Relaxed point defects in Ba4Cu2Sc2O9 (Pmmm)

Each is one defect in a periodic cell, named by the atoms that it adds and removes. Nearby atoms may have rearranged, and its site needn't be the most stable one. Unless it was free, the lattice is the bulk crystal's, which may come from another functional.

One O vacancy (Ba16Cu8O35Sc8, net moment 1.9 μB), relaxed in r2SCAN:
67
Lattice="0 8.2338 7.9465 -8.2623 0 -7.9465 -16.5246 -16.4676 -15.893" pbc="T T T"
Ba -22.704 -14.409 -21.694
O -20.656 -14.409 -19.866
O -20.665 -12.348 -17.658
Cu -16.525 -12.042 -15.893
O -16.525 -10.125 -15.893
Cu -20.655 -8.236 -15.893
O -16.525 -12.429 -14.129
O -20.646 -8.237 -14.128
O -16.525 -8.186 -14.055
Ba -18.534 -10.259 -13.793
Ba -14.516 -10.259 -13.793
Ba -18.502 -6.175 -13.813
Ba -14.548 -6.175 -13.813
Sc -16.525 -12.358 -11.937
O -14.461 -12.352 -11.937
Sc -12.393 -12.341 -11.92
O -16.525 -10.292 -11.92
O -12.393 -10.292 -11.92
O -18.588 -8.232 -11.902
Sc -16.525 -8.226 -11.903
O -14.461 -8.232 -11.902
Sc -12.393 -8.243 -11.92
O -16.525 -6.175 -11.871
O -12.393 -6.175 -11.92
O -18.588 -4.119 -11.902
Sc -16.525 -4.124 -11.903
O -14.461 -4.119 -11.902
Ba -18.607 -6.175 -10.092
Ba -14.442 -6.175 -10.092
Ba -14.516 -10.326 -10.046
O -16.525 -8.156 -9.71
O -12.384 -8.237 -9.711
O -16.525 -4.195 -9.71
O -12.384 -4.114 -9.711
Cu -8.262 -8.176 -7.946
O -8.262 -6.175 -7.946
Cu -8.262 -4.175 -7.946
Cu -12.392 -4.115 -7.946
O -8.262 -2.226 -7.946
Cu -8.262 -0.309 -7.946
Cu -12.395 -0.002 -7.946
O -12.384 -4.114 -6.182
O -12.403 -0.003 -6.182
O -8.262 0.078 -6.183
O -8.262 -4.165 -6.109
Ba -10.271 -2.092 -5.847
Ba -6.253 -2.092 -5.847
Ba -10.345 2.058 -5.801
Sc -4.131 -4.107 -3.973
O -8.262 -2.058 -3.973
O -4.131 -2.058 -3.973
O -10.326 0.002 -3.991
Sc -8.262 0.007 -3.99
O -6.199 0.002 -3.991
Sc -4.131 -0.009 -3.973
O -8.262 2.058 -4.022
Ba -10.271 -2.025 -2.1
Ba -6.253 -2.025 -2.1
Ba -10.239 2.058 -2.08
Ba -6.285 2.058 -2.08
O -8.262 0.048 -1.838
O -4.141 -0.003 -1.765
O -8.262 4.069 -1.838
Cu -4.132 4.119 0
O -4.141 4.12 1.765
O -2.063 4.115 3.956
Ba -2.009 6.142 5.847
